Relaxed structures: amorphous Ge6Te74Se20

A learned potential made each cell by melting and quenching, and DFT then relaxed it at 0 K.

A cell of the glass, with its volume free (6 Ge, 20 Se and 74 Te atoms), relaxed in r2SCAN+rVV10:
100
Lattice="15.168 0 0 0 15.168 0 0 0 15.168" pbc="T T T"
Se 14.54 2.873 0.037
Se 7.154 4.603 0.245
Ge 6.914 7.004 0.274
Te 11.836 10.164 0.339
Te 6.25 11.609 0.539
Ge 0.556 4.918 0.608
Te 11.964 14.086 0.577
Te 7.911 14.026 0.692
Te 10.121 1.037 0.821
Se 2.551 10.142 1.046
Te 3.605 12.429 1.053
Se 8.827 7.961 1.362
Te 4.879 0.452 1.671
Se 5.127 7.484 1.765
Te 14.541 8.11 2.013
Te 13.968 2.107 2.406
Se 0.573 14.699 2.39
Te 0.775 5.747 3.08
Se 9.987 4.003 3.323
Te 9.56 11.163 3.334
Te 12.482 4.386 3.35
Se 13.786 11.51 3.406
Te 8.388 13.743 3.419
Te 6.839 1.416 3.499
Te 2.779 3.399 3.491
Te 6.904 7.451 3.639
Te 6.631 4.655 3.757
Te 2.986 0.401 3.911
Se 11.938 14.53 3.936
Ge 14.26 13.783 3.972
Te 11.628 8.163 4.067
Se 5.23 10.324 4.272
Ge 11.692 12.162 4.374
Se 1.425 9.462 4.473
Te 5.333 12.911 4.951
Te 9.434 2.36 5.578
Te 13.711 3.007 5.579
Ge 3.506 9.501 5.656
Te 2.691 12.823 5.747
Te 5.271 0.812 5.806
Te 13.566 7.18 5.799
Te 9.426 8.473 5.89
Te 3.008 3.648 6.213
Te 3.838 6.984 6.168
Se 14.822 13.94 6.32
Te 0.962 1.081 6.432
Te 7.685 4.532 6.433
Te 15.135 9.241 6.603
Se 12.026 11.52 6.671
Se 8.753 13.647 6.819
Te 11.497 3.871 7.401
Te 0.616 4.916 7.363
Te 6.376 7.306 7.373
Se 3.05 10.946 7.524
Te 8.249 0.758 7.865
Ge 10.82 13.134 7.899
Te 3.108 15.148 8.127
Te 12.279 0.093 8.278
Te 10.126 7.579 8.388
Te 6.365 11.16 8.481
Te 9.354 4.98 9.078
Te 2.311 6.544 9.05
Te 13.291 5.283 9.203
Se 13.361 8.962 9.613
Te 4.64 4.166 9.805
Se 6.051 6.88 9.809
Te 8.517 10.495 10.014
Te 5.027 13.154 10.047
Te 10.476 1.274 10.06
Te 2.903 1.941 10.098
Te 14.494 2.907 10.093
Se 10.405 12.291 10.086
Te 14.234 12.41 10.276
Te 0.386 9.878 10.575
Te 4.336 9.107 10.843
Te 6.754 2.762 11.082
Te 0.69 14.407 11.123
Te 1.116 6.528 11.625
Te 11.743 8.221 11.667
Te 7.159 13.815 11.736
Te 12.591 2.112 11.96
Te 11.986 5.243 12.158
Te 2.966 11.331 12.241
Te 1.471 3.894 12.652
Te 3.973 7.283 12.841
Te 7.212 11.347 12.961
Te 11.502 13.861 13.024
Te 9.611 1.045 13.239
Se 6.632 7.922 13.31
Te 4.382 14.836 13.296
Te 13.057 11.34 13.363
Te 5.61 2.176 13.513
Te 8.937 4.535 13.551
Te 0.241 14.286 13.897
Te 1.25 10.027 13.958
Te 9.911 8.728 14.092
Te 2.142 1.008 14.418
Te 14.254 6.84 14.741
Se 2.714 4.712 14.796
Te 11.307 5.155 14.889

A cell of the glass, with its volume free (6 Ge, 20 Se and 74 Te atoms), relaxed in r2SCAN+rVV10:
100
Lattice="15.1318 0 0 0 15.1318 0 0 0 15.1318" pbc="T T T"
Te 12.461 10.986 0.215
Te 0.862 8.66 0.307
Se 3.783 10.128 0.334
Te 1.145 12.974 0.315
Te 0.694 4.296 0.565
Ge 8.548 6.679 0.712
Te 13.318 13.797 0.688
Te 1.622 0.54 0.765
Te 11.432 4.083 1.076
Te 4.36 14.949 1.094
Te 7.403 14.586 1.519
Te 3.995 2.962 1.615
Te 2.945 5.611 1.692
Se 10.848 14.305 1.761
Se 10.378 7.569 1.913
Te 5.753 11.418 1.991
Se 7.021 5.595 2.187
Te 14.16 9.829 2.214
Te 7.919 1.995 2.482
Te 10.616 12.223 3.196
Te 14.426 12.955 3.399
Se 13.162 2.691 3.653
Se 13.699 6.497 3.745
Te 8.987 8.724 3.811
Te 5.166 9.394 3.802
Te 1.363 8.474 3.88
Te 7.528 12.706 3.946
Ge 8.224 6.224 4.177
Te 3.837 14.042 4.217
Se 1.318 3.677 4.276
Se 10.234 4.946 4.251
Te 4.177 1.722 4.467
Te 15.067 0.388 4.593
Ge 14.232 4.41 4.798
Te 2.807 10.642 4.831
Te 7.509 1.493 5.117
Te 3.261 5.082 5.15
Te 10.274 1.256 5.603
Te 12.63 10.117 5.694
Te 11.106 13.292 5.731
Se 6.614 5.592 5.794
Ge 13.679 7.724 5.823
Te 7.137 10.449 5.839
Se 1.826 14.134 5.868
Te 14.979 11.637 5.978
Se 0.884 7.755 6.355
Te 10.462 3.953 6.602
Se 12.326 6.559 7.319
Te 4.781 0.943 7.44
Te 1.034 2.202 7.449
Te 14.219 4.367 7.455
Te 14.38 0.06 7.811
Te 3.556 4.219 7.819
Te 9.042 11.632 7.842
Te 6.796 13.705 7.767
Te 7.998 6.07 7.889
Te 10.46 15.003 8.334
Te 6.295 8.211 8.616
Te 2.867 12.619 8.861
Te 7.369 2.313 9.079
Te 11.681 2.206 9.221
Te 0.335 7.202 9.256
Te 2.985 0.19 9.522
Te 3.001 6.364 9.66
Te 1.215 9.937 9.71
Te 14.059 11.476 9.82
Te 5.297 11.565 9.825
Te 8.122 9.808 9.912
Se 12.094 8.726 10.093
Te 10.716 6.496 10.309
Te 7.085 14.934 10.29
Se 11.185 13.405 10.468
Te 14.953 14.998 10.643
Te 9.488 3.203 10.687
Se 4.332 2.826 10.974
Te 0.06 2.622 11.101
Te 5.654 5.1 11.348
Se 4.471 9.917 11.683
Te 12.282 4.69 12.105
Te 8.749 7.231 12.141
Te 14.92 6.481 12.18
Ge 11.871 9.77 12.242
Te 11.623 15.105 12.324
Se 9.853 11.197 12.421
Se 13.699 11.3 12.395
Te 2.33 3.049 12.619
Te 2.367 7.596 12.777
Te 7.334 1.571 13.132
Se 2.322 12.886 13.081
Te 4.98 0.05 13.372
Ge 4.173 11.392 13.535
Te 4.347 5.744 13.708
Te 6.484 12.743 13.684
Te 9.608 4.982 14.102
Te 9.488 14.999 14.071
Se 11.817 8.46 14.177
Te 13.062 2.904 14.335
Te 7.006 8.389 14.534
Te 8.728 10.584 14.664
Te 14.2 6.544 15.038

A cell of the glass, with its volume free (6 Ge, 20 Se and 74 Te atoms), relaxed in r2SCAN+rVV10:
100
Lattice="15.2105 0 0 0 15.2105 0 0 0 15.2105" pbc="T T T"
Te 8.228 5.845 0.006
Se 8.087 9.204 0.203
Te 7.744 11.794 0.199
Ge 15.132 12.606 0.157
Te 10.669 8.954 0.347
Te 13.81 14.84 0.331
Te 11.7 2.929 0.363
Te 3.704 11.384 0.805
Te 3.207 8.7 1.04
Te 5.692 5.215 1.062
Te 3.65 2.407 1.154
Se 10.554 13.019 1.509
Te 2.311 0.028 1.825
Te 8.282 0.985 1.845
Te 15.166 4.526 1.815
Te 0.992 11.922 2.447
Ge 12.573 13.941 2.441
Te 4.9 14.011 2.411
Te 14.115 8.357 2.729
Ge 8.913 13.932 3.022
Te 6.396 8.47 3.126
Se 7.182 12.358 3.233
Te 2.094 5.652 3.252
Te 5.991 1.652 3.363
Te 14.59 2.356 3.443
Te 12.16 6.559 3.414
Se 13.775 12.204 3.522
Te 6.532 4.482 3.569
Te 10.318 10.204 3.885
Te 11.806 0.649 4.122
Te 0.56 7.323 4.847
Te 3.068 2.559 4.897
Te 3.997 12.989 4.918
Te 4.904 7.13 5.01
Te 8.477 8.446 5.024
Se 9.915 14.394 5.119
Te 2.076 14.997 5.263
Te 13.276 3.834 5.435
Te 9.552 5.472 5.913
Se 11.265 11.344 5.919
Se 4.138 9.393 6.063
Te 11.78 7.149 6.181
Se 6.475 0.168 6.578
Te 13.476 10.081 6.591
Te 13.958 14.716 6.703
Te 6.738 2.677 7.171
Te 3.991 3.497 7.263
Te 14.419 2.292 7.47
Te 1.612 5.89 7.495
Se 2.178 11.945 7.612
Te 10.312 3.417 7.742
Ge 2.158 14.287 7.877
Se 11.836 14.092 8.019
Te 7.137 5.848 8.1
Se 5.653 12.144 8.15
Se 7.751 9.164 8.3
Te 8.175 11.637 8.255
Te 4.021 8.664 8.484
Ge 5.807 14.45 8.63
Se 14.74 4.973 8.677
Te 1.265 8.656 8.861
Se 0.122 14.794 8.992
Te 12.914 9.717 9.239
Se 3.689 0.08 9.36
Se 9.516 0.275 9.405
Te 11.03 7.489 9.54
Te 9.14 4.778 9.886
Te 1.507 11.264 10.047
Te 5.104 5.374 10.114
Te 12.406 12.824 10.345
Te 6.102 2.584 10.558
Te 0.902 3.649 10.591
Te 7.276 15.011 10.795
Te 7.38 8.67 10.949
Te 11.738 3.424 11.147
Ge 10.768 0.971 11.326
Se 12.845 15.041 11.597
Te 2.112 5.84 11.658
Te 12.848 7.053 11.748
Te 9.792 9.792 11.813
Te 5.963 11.143 12.043
Te 3.646 9.135 12.19
Te 0.777 14.927 12.301
Te 2.756 1.62 12.486
Te 6.872 5.767 12.599
Te 4.893 13.819 12.621
Te 8.645 12.19 12.655
Se 11.936 11.768 12.958
Te 0.901 9.577 13.17
Se 9.444 0.528 13.263
Te 6.117 3.02 13.34
Te 13.405 3.038 13.358
Te 0.28 6.827 13.621
Te 2 12.697 13.721
Te 11.383 6.671 14.124
Te 9.175 3.026 14.221
Se 4.587 7.821 14.272
Te 13.566 10.578 14.514
Te 1.594 3.102 14.629
Te 6.403 14.814 14.749

A cell of the glass, with its volume free (6 Ge, 20 Se and 74 Te atoms), relaxed in r2SCAN+rVV10:
100
Lattice="15.1775 0 0 0 15.1775 0 0 0 15.1775" pbc="T T T"
Te 9.313 2.847 0.114
Ge 2.979 6.926 0.066
Ge 0.217 9.554 0.244
Se 4.107 8.949 0.633
Se 2.271 14.987 0.614
Te 7.767 9.851 0.741
Te 12.173 2.663 0.769
Te 2.491 2.294 1.182
Te 11.769 6.938 1.299
Te 13.45 12.714 1.3
Te 7.433 14.093 1.507
Te 10.317 13.062 1.651
Te 5.602 2.254 1.937
Se 3.075 5.499 1.967
Ge 5.542 5.097 2.177
Te 6.197 8.14 2.59
Se 0.604 9.342 2.606
Te 14.585 14.826 2.748
Te 8.594 1.875 2.778
Te 14.688 4.552 2.923
Te 10.53 8.947 3.086
Te 11.828 4.939 3.201
Se 11.155 1.35 3.449
Te 1.827 11.434 3.378
Te 8.614 4.782 3.638
Ge 6.353 14.18 3.904
Se 3.986 14.685 3.856
Te 10.85 14.055 4.131
Te 6.479 11.642 4.434
Te 8.375 7.798 4.473
Te 15.098 12.885 4.719
Te 3.838 8.596 4.833
Te 5.606 4.236 4.905
Te 15.071 2.942 5.045
Se 3.173 3.23 5.206
Se 0.143 6.964 5.181
Se 7.453 0.547 5.306
Te 12.683 9.29 5.273
Ge 3.579 0.927 5.732
Te 10.817 11.263 5.865
Te 9.499 4.088 6.228
Te 5.473 6.842 6.369
Te 4.533 11.696 6.411
Te 10.992 6.437 6.553
Te 1.704 8.335 6.724
Te 12.424 1.315 6.894
Te 14.935 5.086 6.935
Te 1.582 0.113 7.139
Te 14.66 10.524 7.19
Te 8.306 10.015 7.337
Te 5.538 0.778 7.555
Te 12.521 12.248 8.076
Se 5.601 13.303 8.051
Te 10.561 0.003 8.43
Te 5.643 9.168 8.514
Te 7.455 5.381 8.638
Te 9.796 7.928 8.551
Te 13.239 3.158 8.84
Te 5.106 3.805 8.8
Se 8.956 1.902 9.094
Te 3.197 1.131 9.327
Te 13.756 7.748 9.502
Te 1.48 11.987 9.647
Te 9.224 11.744 9.684
Se 14.304 12.851 10.249
Te 6.269 7.201 10.42
Te 1.437 8.951 10.55
Te 11.051 5.33 10.672
Se 12.285 9.417 10.851
Se 1.832 6.289 10.994
Te 5.488 2.413 11.145
Te 14.511 5.591 11.089
Te 6.831 11.634 11.057
Te 6.55 14.465 11.071
Te 12.873 1.685 11.211
Te 9.696 2.916 11.332
Te 0.236 0.589 11.46
Se 2.727 13.258 11.57
Se 3.63 9.487 11.888
Te 8.561 8.791 12.09
Te 10.405 13.1 12.134
Te 1.614 2.883 12.302
Te 13.588 10.987 12.333
Se 8.531 14.801 12.702
Te 3.946 5.747 13.11
Ge 3.118 11.444 13.15
Te 10.409 6.396 13.174
Te 6.218 8.742 13.886
Te 9.777 10.789 13.863
Te 4.09 14.847 13.939
Te 11.769 0.493 14.097
Te 14.082 14.199 14.094
Te 12.662 4.852 14.253
Te 6.481 5.467 14.33
Te 6.397 2.619 14.465
Se 0.734 7.404 14.571
Se 1.179 11.587 14.583
Te 5.104 12.394 14.64
Te 0.444 3.325 14.73
Se 13.095 9.806 14.859

A cell of the glass, with its volume free (6 Ge, 20 Se and 74 Te atoms), relaxed in r2SCAN+rVV10:
100
Lattice="15.2213 0 0 0 15.2213 0 0 0 15.2213" pbc="T T T"
Te 4.072 13.572 0.345
Te 13.594 4.007 0.643
Te 2.083 2.387 0.732
Te 10.74 2.653 0.735
Ge 7.685 4.384 0.719
Ge 4.678 2.466 0.833
Te 2.371 7.154 0.875
Se 5.351 4.78 0.955
Te 11.505 7.41 1.026
Te 11.353 14.155 0.981
Se 8.225 2.181 1.398
Te 9.194 12.74 2.02
Se 7.375 9.83 2.15
Te 13.231 12.201 2.11
Te 1.935 13.559 2.102
Te 14.126 1.47 2.203
Te 8.951 6.231 2.212
Te 0.079 9.89 2.272
Te 3.269 9.291 2.354
Te 0.823 5.724 2.848
Te 5.799 8.018 2.778
Se 4.918 1.599 3.034
Te 2.81 3.413 3.298
Se 5.011 12.147 3.429
Te 10.483 4.505 3.874
Te 14.31 13.945 3.963
Te 14.981 2.832 4.496
Te 10.402 14.954 4.516
Te 7.072 11.151 4.696
Te 6.88 3.597 4.765
Te 13.035 8.396 4.828
Se 4.314 5.997 5.079
Te 2.057 7.061 5.076
Te 3.488 13.36 5.09
Se 10.249 11.106 5.26
Te 7.859 0.296 5.393
Te 1.439 11.528 5.531
Te 10.41 8.553 5.583
Te 12.49 3.03 6.037
Te 8.83 5.248 6.054
Te 1.327 0.707 6.582
Te 4.752 3.536 6.557
Te 7.173 13.172 6.737
Te 11.853 0.458 6.763
Te 3.165 9.88 6.947
Se 14.42 8.458 6.985
Te 6.685 8.335 7.129
Te 0.062 5.973 7.269
Se 5.223 0.909 7.362
Te 10.067 12.23 7.571
Te 1.679 3.228 7.707
Se 12.583 11.393 8.091
Te 11.212 4.848 8.208
Te 2.664 14.542 8.628
Te 7.343 6.281 8.844
Se 8.53 2.318 8.909
Te 6.605 10.488 8.883
Te 0.077 13.578 9.103
Ge 6.496 1.138 9.359
Te 2.07 10.263 9.441
Te 13.708 5.02 9.523
Te 9.951 7.169 9.483
Te 13.154 7.903 10.145
Te 14.254 0.826 10.198
Te 11.109 14.461 10.183
Te 3.277 6.16 10.288
Se 7.193 14.296 10.308
Te 1.376 2.218 10.508
Te 12.102 10.658 10.463
Ge 9.824 1.479 10.752
Se 5.057 2.421 10.782
Te 4.693 10.025 10.817
Te 14.602 11.707 11.603
Te 4.994 13.633 11.582
Se 11.208 3.233 11.664
Se 1.371 6.746 11.888
Te 5.224 5.499 12.147
Ge 4.516 0.838 12.492
Te 9.697 8.19 12.53
Se 6.974 9.314 12.624
Se 8.514 1.088 12.677
Te 12.394 7.09 12.684
Te 1.978 12.929 12.789
Te 9.027 12.049 13.05
Te 11.281 13.828 12.954
Te 1.988 0.883 13.146
Te 14.481 3.598 13.294
Ge 9.744 2.953 13.538
Te 2.633 10.292 13.593
Se 8.309 4.839 13.683
Te 1.706 4.864 13.654
Te 5.623 7.604 13.912
Te 12.823 10.87 13.921
Te 14.052 0.01 14.383
Se 5.91 1.309 14.398
Se 4.764 11.22 14.767
Te 7.59 13.261 15.022
Te 10.083 9.504 15.069
Te 14.159 8.692 15.189
Te 0.065 12.882 15.153

A cell of the glass, with its volume free (6 Ge, 20 Se and 74 Te atoms), relaxed in r2SCAN+rVV10:
100
Lattice="15.2732 0 0 0 15.2732 0 0 0 15.2732" pbc="T T T"
Te 2.786 7.325 0.059
Te 3.433 11.684 0.455
Te 15.003 12.359 0.59
Te 10.888 14.574 0.798
Te 12.174 5.422 1.076
Te 12.824 10.746 1.201
Te 10.484 7.675 1.39
Te 0.042 15.005 1.448
Te 8.25 10.239 1.585
Te 6.214 8.371 1.7
Te 2.482 2.508 1.866
Se 1.509 8.245 2.164
Te 7.572 5.346 2.349
Te 8.107 2.521 2.439
Ge 3 10.07 2.503
Te 4.041 0.315 2.615
Te 10.784 2.349 3.04
Te 8.141 14.278 3.01
Te 4.967 4.988 3.094
Te 14.666 3.569 3.284
Te 13.955 9.309 3.289
Se 4.932 9.301 3.707
Te 9.966 12.317 3.753
Se 1.841 11.471 4.004
Te 10.034 7.778 4.092
Te 12.975 5.559 4.393
Te 4.067 12.63 4.746
Te 12.128 13.83 4.671
Te 1.574 3.682 4.87
Te 11.802 9.813 4.957
Te 2.882 15.077 5.158
Te 6.712 14.517 5.465
Te 10.582 1.402 5.68
Te 7.096 2.349 5.662
Te 1.98 7.453 5.778
Te 4.782 5.722 5.862
Te 13.558 1.443 6.445
Se 7.19 4.904 6.529
Se 13.724 5.513 6.816
Se 10.305 3.54 7.129
Te 3.46 9.429 7.123
Te 7.779 10.904 7.236
Se 7.261 8.048 7.292
Te 14.215 9.068 7.264
Te 8.57 13.68 7.273
Te 0.853 2.326 7.371
Te 11.898 12.953 7.352
Ge 12.649 3.564 7.645
Te 14.609 13.217 7.926
Se 3.637 2.681 8.043
Te 2.464 13.847 8.152
Te 1.741 5.847 8.29
Se 10.872 7.224 8.336
Te 6.485 2.492 8.361
Ge 4.962 7.514 8.373
Te 11.964 9.505 8.924
Se 5.887 0.037 9.133
Te 5.487 11.456 9.085
Ge 3.578 0.608 9.235
Ge 8.717 7.783 9.177
Te 0.796 8.288 9.294
Se 14.602 14.676 10.119
Te 12.959 3.465 10.225
Se 7.969 5.758 10.214
Te 2.62 11.538 10.208
Te 12.177 0.578 10.296
Te 9.178 1.202 10.282
Se 5.609 9.151 10.34
Te 8.991 10.208 10.315
Te 0.523 1.98 10.654
Te 11.401 12.964 10.667
Te 4.473 4.396 11.17
Te 1.736 4.787 11.154
Te 14.328 7.129 11.162
Se 2.744 0.714 11.448
Te 8.613 14.058 11.555
Te 3.191 9.117 11.786
Te 13.706 9.808 11.864
Te 5.949 14.933 12.344
Se 1.424 12.445 12.423
Te 7.587 2.395 12.519
Ge 8.642 6.152 12.478
Se 10.679 7.367 12.678
Te 13.057 12.833 12.936
Te 9.395 9.581 13.054
Se 6.822 7.454 13.398
Te 0.844 10.15 13.403
Se 9.186 4.172 13.593
Te 5.081 5.498 13.665
Te 5.194 10.701 13.857
Te 10.848 1.199 14.12
Te 15.189 0.76 14.156
Te 3.067 2.118 14.421
Te 13.881 6.613 14.424
Te 13.189 2.63 14.478
Se 10.98 12.519 14.457
Te 7.535 11.961 14.703
Te 0.976 5.292 14.903
Se 6.239 15.061 14.934
Te 5.828 2.346 15.022
